Relaxed crystal structures

NbSeBr3 (P2/c), relaxed in r2SCAN+D4:
{"group": "P2/c", "cell": {"a": 6.68, "b": 6.993, "c": 12.591, "beta": 98.81}, "sites": [["Nb", "4g", 0.0708, 0.1394, 0.1501], ["Se", "4g", 0.1611, 0.4088, 0.2992], ["Br", "4g", 0.1542, 0.1861, 0.5424], ["Br", "4g", 0.2522, 0.0654, 0.8063], ["Br", "4g", 0.3631, 0.2911, 0.0749]]}

NbBr4 (C2/m), relaxed in r2SCAN+D4:
{"group": "I2/m", "cell": {"a": 9.436, "b": 7.18, "c": 8.74, "beta": 92.58}, "sites": [["Nb", "4g", 0, 0.2161, 0], ["Br", "4i", 0.2157, 0, 0.038], ["Br", "4i", 0.1873, 0.5, 0.0322], ["Br", "8j", -0.0307, 0.2448, 0.278]]}

NbSeI3 (P2/c), relaxed in r2SCAN+D4:
{"group": "P2/c", "cell": {"a": 7.188, "b": 7.337, "c": 13.575, "beta": 99}, "sites": [["Nb", "4g", 0.0679, 0.129, 0.1557], ["Se", "4g", 0.1506, 0.3816, 0.2961], ["I", "4g", 0.1518, 0.1949, 0.5383], ["I", "4g", 0.256, 0.0887, 0.8081], ["I", "4g", 0.3702, 0.2917, 0.0856]]}

NbSiSe4Br4 (P-1), relaxed in r2SCAN+D4:
{"group": "P-1", "cell": {"a": 10.673, "b": 10.212, "c": 6.574, "alpha": 96.94, "beta": 88.65, "gamma": 119.35}, "sites": [["Nb", "2i", 0.0001, -0.0001, 0.2277], ["Se", "2i", 0.1182, -0.1221, -0.0295], ["Se", "2i", 0.233, 0.1424, 0.0188], ["Se", "2i", 0.2112, 0.0607, 0.503], ["Se", "2i", 0.1306, 0.2343, 0.5408], ["Si", "2i", 0.3272, 0.6607, 0.3558], ["Br", "2i", 0.337, 0.6921, 0.6926], ["Br", "2i", 0.4297, 0.8818, 0.2416], ["Br", "2i", 0.438, 0.5358, 0.2421], ["Br", "2i", 0.1008, 0.5341, 0.243]]}

AlNbSe4Br4 (P-1), relaxed in r2SCAN+D4:
{"group": "P-1", "cell": {"a": 9.962, "b": 10.499, "c": 6.663, "alpha": 103.15, "beta": 88.77, "gamma": 119.36}, "sites": [["Nb", "2i", 0.0007, 0.0006, 0.25], ["Se", "2i", 0.1698, -0.0592, -0.0261], ["Se", "2i", 0.2186, 0.1924, 0.0602], ["Se", "2i", 0.2204, 0.0351, 0.5086], ["Se", "2i", 0.0025, 0.2072, 0.5762], ["Al", "2i", 0.3518, 0.6547, 0.3251], ["Br", "2i", 0.279, 0.6742, 0.6525], ["Br", "2i", 0.4296, 0.8702, 0.2119], ["Br", "2i", 0.5607, 0.6124, 0.3104], ["Br", "2i", 0.1443, 0.4524, 0.102]]}

NbBr3 (Pmmn), relaxed in r2SCAN+D4:
{"group": "Pmmn", "origin": 2, "cell": {"a": 11.74, "b": 5.99, "c": 6.789}, "sites": [["Nb", "4e", 0.25, 0.0318, 0.2578], ["Br", "2a", 0.25, 0.25, 0.5905], ["Br", "4f", 0.4166, 0.25, 0.091], ["Br", "2b", 0.25, 0.75, 0.9515], ["Br", "4f", 0.4033, 0.75, 0.4106]]}

NbSiBr7 (P3), relaxed in r2SCAN+D4:
{"group": "P3", "cell": {"a": 10.387, "c": 6.11}, "sites": [["Nb", "1a", 0, 0, 0.213], ["Nb", "1a", 0, 0, 0.7803], ["Br", "3d", 0.1762, 0.9343, -0.0034], ["Br", "3d", 0.2207, 0.1609, 0.4967], ["Si", "1b", "1/3", "2/3", 0.6059], ["Br", "1b", "1/3", "2/3", 0.9646], ["Br", "3d", 0.3823, 0.8863, 0.4886], ["Si", "1c", "2/3", "1/3", 0.8866], ["Br", "1c", "2/3", "1/3", 0.5284], ["Br", "3d", 0.6262, 0.1167, 1.0051]]}

Nb2B3Br15 (P3), relaxed in r2SCAN+D4:
{"group": "P3", "cell": {"a": 11.816, "c": 6.027}, "sites": [["Nb", "1a", 0, 0, 0.22], ["Nb", "1a", 0, 0, 0.7846], ["Br", "3d", 0.1435, 0.2167, 0.0022], ["Br", "3d", 0.1992, 0.0679, 0.5022], ["B", "3d", 0.515, 0.951, 0.6552], ["Br", "3d", 0.5515, 0.1117, 0.5232], ["Br", "3d", 0.5524, 0.8347, 0.4956], ["Br", "3d", 0.4428, 0.9077, 0.9442]]}

NbSiSe2Br6 (P1), relaxed in r2SCAN+D4:
{"group": "P1", "cell": {"a": 10.632, "b": 10.657, "c": 6.391, "alpha": 92.86, "beta": 91.92, "gamma": 120.68}, "sites": [["Nb", "1a", 0, 0, 0.221], ["Nb", "1a", 0.0001, 0.0002, 0.7614], ["Se", "1a", 0.2358, 0.1068, 0.0143], ["Se", "1a", 0.0889, -0.1465, -0.0174], ["Br", "1a", -0.0129, 0.2033, 0.0071], ["Br", "1a", -0.2398, -0.1559, -0.0353], ["Se", "1a", 0.1028, 0.2259, 0.5166], ["Se", "1a", -0.1482, 0.0768, 0.4882], ["Br", "1a", -0.1507, -0.2356, 0.4622], ["Br", "1a", 0.1988, -0.0109, 0.5015], ["Si", "1a", 0.3317, 0.6622, 0.3812], ["Br", "1a", 0.3629, 0.6791, 0.7248], ["Br", "1a", 0.4605, 0.8805, 0.2652], ["Br", "1a", 0.0988, 0.569, 0.2925], ["Br", "1a", 0.4101, 0.5234, 0.2431], ["Si", "1a", 0.6565, 0.3271, 0.6689], ["Br", "1a", 0.6486, 0.3043, 0.3249], ["Br", "1a", 0.5713, 0.1126, 0.7955], ["Br", "1a", 0.8841, 0.4714, 0.7947], ["Br", "1a", 0.5257, 0.4237, 0.7642]]}

NbSiSeBr7 (C2), no spin, relaxed in r2SCAN+D4:
{"group": "C2", "cell": {"a": 18.44, "b": 10.948, "c": 6.287, "beta": 93.96}, "sites": [["Nb", "4c", 0, 0, 0.2262], ["Si", "4c", 0.1678, 0.493, 0.3598], ["Se", "4c", 0.0622, 0.1581, 0.5133], ["Br", "2a", 0, 0.2083, 0], ["Br", "2a", 0, 0.794, 0], ["Br", "4c", 0.0523, 0.5049, 0.2554], ["Br", "4c", 0.0879, 0.8696, 0.5185], ["Br", "4c", 0.1236, 0.0054, 0.0266], ["Br", "4c", 0.1794, 0.4857, 0.7093], ["Br", "4c", 0.2136, 0.3265, 0.2279], ["Br", "4c", 0.2246, 0.6546, 0.2486]]}

NbSiBr8 (C2/m), no spin, relaxed in r2SCAN+D4:
{"group": "C2/m", "cell": {"a": 18.797, "b": 10.934, "c": 6.166, "beta": 93.33}, "sites": [["Nb", "4i", 0, 0, 0.7675], ["Si", "4i", 0.3328, 0, 0.6455], ["Br", "4g", 0, 0.2051, 0], ["Br", "4i", 0.1204, 0, 0.023], ["Br", "4i", 0.3207, 0, 0.2899], ["Br", "4i", 0.4464, 0, 0.7473], ["Br", "8j", 0.0835, 0.1432, 0.5164], ["Br", "8j", 0.2176, 0.3353, 0.2298]]}

NbSiSeBr7 (C2), relaxed in r2SCAN+D4:
{"group": "C2", "cell": {"a": 18.441, "b": 10.949, "c": 6.287, "beta": 93.95}, "sites": [["Nb", "4c", 0, 0, 0.2262], ["Si", "4c", 0.1678, 0.4929, 0.3599], ["Se", "4c", 0.0622, 0.1581, 0.5133], ["Br", "2a", 0, 0.2083, 0], ["Br", "2a", 0, 0.794, 0], ["Br", "4c", 0.0524, 0.5049, 0.2554], ["Br", "4c", 0.0879, 0.8696, 0.5185], ["Br", "4c", 0.1236, 0.0054, 0.0266], ["Br", "4c", 0.1794, 0.4857, 0.7093], ["Br", "4c", 0.2136, 0.3264, 0.2281], ["Br", "4c", 0.2247, 0.6545, 0.2487]]}

NbSiSeBr7 (C2), relaxed in r2SCAN+rVV10:
{"group": "C2", "cell": {"a": 18.151, "b": 10.797, "c": 6.278, "beta": 94.01}, "sites": [["Nb", "4c", 0, 0, 0.2264], ["Si", "4c", 0.1674, 0.4933, 0.3606], ["Se", "4c", 0.0633, 0.1604, 0.5137], ["Br", "2a", 0, 0.2108, 0], ["Br", "2a", 0, 0.7914, 0], ["Br", "4c", 0.0501, 0.5052, 0.2563], ["Br", "4c", 0.0892, 0.8677, 0.5189], ["Br", "4c", 0.1255, 0.0052, 0.0272], ["Br", "4c", 0.1791, 0.4863, 0.711], ["Br", "4c", 0.2137, 0.3246, 0.2274], ["Br", "4c", 0.225, 0.6574, 0.2488]]}
